Relaxed crystal structures

Pt3InH (Pm-3m), relaxed in r2SCAN:
{"group": "Pm-3m", "cell": {"a": 4.08}, "sites": [["Pt", "3c", 0, 0.5, 0.5], ["In", "1a", 0, 0, 0], ["H", "1b", 0.5, 0.5, 0.5]]}

LiPd3In (Pm-3m), relaxed in r2SCAN:
{"group": "Pm-3m", "cell": {"a": 4.275}, "sites": [["Pd", "3c", 0, 0.5, 0.5], ["In", "1a", 0, 0, 0], ["Li", "1b", 0.5, 0.5, 0.5]]}

Rh3InN (Pm-3m), relaxed in PBEsol:
{"group": "Pm-3m", "cell": {"a": 4.063}, "sites": [["Rh", "3c", 0, 0.5, 0.5], ["In", "1a", 0, 0, 0], ["N", "1b", 0.5, 0.5, 0.5]]}

Sc3InO (Pm-3m), relaxed in PBEsol:
{"group": "Pm-3m", "cell": {"a": 4.393}, "sites": [["Sc", "3c", 0, 0.5, 0.5], ["In", "1a", 0, 0, 0], ["O", "1b", 0.5, 0.5, 0.5]]}
